Relaxed surfaces of PaSeSi (Immm)

Miller indices refer to the conventional cell with roughly a = 3.9 Å, b = 5.5 Å, c = 13.1 Å. A slab's termination, or an adsorbate's site, needn't be the most stable one. Unless it was free, the lattice is the bulk crystal's, which may come from another functional.

A (011) slab (6 Pa, 6 Se and 6 Si atoms), relaxed in r2SCAN:
18
Lattice="3.8701 0 0 1.9351 7.3253 0 0 0 28.7231" pbc="T T F"
Se 1.935 5.788 7.736
Si 1.935 1.845 8.418
Pa 3.87 3.949 8.723
Pa 3.87 0.389 9.951
Si 1.935 2.647 10.638
Se 3.87 5.735 10.846
Se 3.87 0.539 12.844
Si 1.935 3.678 13.2
Pa 3.87 5.855 13.709
Pa 3.87 2.389 15.014
Si 1.935 4.567 15.523
Se 1.935 0.38 15.879
Se 3.87 2.509 17.877
Si 1.935 5.597 18.085
Pa 1.935 0.529 18.772
Pa 3.87 4.295 20
Si 1.935 6.4 20.306
Se 1.935 2.456 20.987

A (112) slab (10 Pa, 10 Se and 10 Si atoms), relaxed in r2SCAN:
30
Lattice="6.7212 0 0 -1.1321 7.4915 0 0 0 28.5844" pbc="T T F"
Se 2.71 1.848 8.222
Se 6.146 2.286 8.167
Pa 4.123 4.204 8.505
Si 1.734 5.676 9.203
Pa 4.702 0.247 9.523
Si -0.601 5.492 9.952
Pa 1.133 3.119 10.41
Si 3.298 5.131 10.949
Se 0.075 0.645 11.3
Se 3.414 1.642 11.66
Si 5.641 4.435 12.105
Pa 1.145 6.504 12.161
Si 0.909 3.859 13.265
Pa 5.603 1.827 13.597
Se 3.359 6.657 14.049
Se 1.17 0.308 14.535
Pa 5.647 5.137 14.987
Si 3.62 3.105 15.319
Pa 3.384 0.461 16.424
Si 5.609 2.53 16.479
Se 1.114 5.322 16.925
Se 4.453 6.319 17.285
Si 1.23 1.833 17.635
Pa 3.395 3.845 18.174
Si 5.129 1.472 18.632
Pa -0.174 6.718 19.062
Si 2.794 1.288 19.381
Pa 0.405 2.761 20.079
Se 5.103 4.679 20.417
Se 1.819 5.117 20.363

A (103) slab (10 Pa, 10 Se and 10 Si atoms), relaxed in r2SCAN:
30
Lattice="5.4951 0 0 -2.7475 8.9337 0 0 0 30.2084" pbc="T T F"
Se 2.735 0.945 7.897
Pa 0.012 1.879 8.768
Si 2.814 3.129 8.844
Se 2.746 8.297 9.966
Pa 2.739 5.416 10.622
Pa 2.751 0.159 10.935
Se -0.006 6.12 10.89
Si 1.467 2.776 10.952
Si 4.049 2.774 10.964
Se 2.746 5.799 13.353
Pa 2.749 2.822 13.475
Si 1.547 0.17 13.595
Si 3.949 0.169 13.599
Se 0.001 3.53 13.882
Pa -0.001 6.495 13.938
Pa 2.748 0.187 16.27
Se 2.746 3.153 16.327
Si -1.202 6.514 16.609
Si 1.2 6.512 16.614
Pa -0.001 3.861 16.733
Se 0.001 0.884 16.855
Si 4.194 3.909 19.244
Se 2.753 0.563 19.318
Si 1.281 3.906 19.256
Pa -0.004 6.524 19.273
Pa 0.009 1.267 19.586
Se 2.749 7.32 20.242
Si -0.066 3.553 21.365
Pa 2.735 4.804 21.44
Se 0.012 5.737 22.312

A (101) slab (16 Pa, 16 Se and 16 Si atoms), relaxed in r2SCAN:
48
Lattice="7.5766 0 0 -3.5912 10.2421 0 0 0 30.3879" pbc="T T F"
Se 5.855 3.618 8.375
Se 0.271 8.739 8.375
Pa 5.542 0.792 9.311
Pa -0.042 5.913 9.311
Si 0.128 2.898 9.671
Si 2.121 8.019 9.671
Se 2.923 1.811 9.942
Se 4.915 6.932 9.942
Pa 2.365 4.976 10.111
Pa -3.219 10.097 10.111
Si 6.658 1.909 11.712
Si 0.026 4.335 11.712
Si 1.075 7.03 11.712
Si 2.018 9.456 11.712
Se 4.075 4.311 12.307
Se -1.509 9.432 12.307
Pa 3.998 1.392 12.729
Pa -1.586 6.514 12.729
Pa 7.297 0.109 13.846
Pa 1.713 5.23 13.846
Se 1.585 2.331 14.048
Se 3.578 7.453 14.048
Si 5.538 2.074 15.194
Si -0.911 4.97 15.194
Si -0.046 7.195 15.194
Si 1.082 10.091 15.194
Se 3.042 4.713 16.34
Se -2.542 9.834 16.34
Pa 2.914 1.814 16.542
Pa 4.906 6.935 16.542
Pa 6.213 0.531 17.658
Pa 0.629 5.652 17.658
Se 0.552 2.733 18.08
Se 2.545 7.854 18.08
Si 3.553 0.014 18.676
Si 4.601 2.709 18.676
Si 5.545 5.135 18.676
Si -0.982 7.83 18.676
Pa 2.263 2.068 20.277
Pa 4.255 7.189 20.277
Se 7.288 0.112 20.446
Se 1.705 5.233 20.446
Si 4.499 4.146 20.717
Si -1.085 9.267 20.717
Pa 4.669 1.132 21.077
Pa -0.915 6.253 21.077
Se 6.349 3.426 22.013
Se 0.765 8.547 22.013
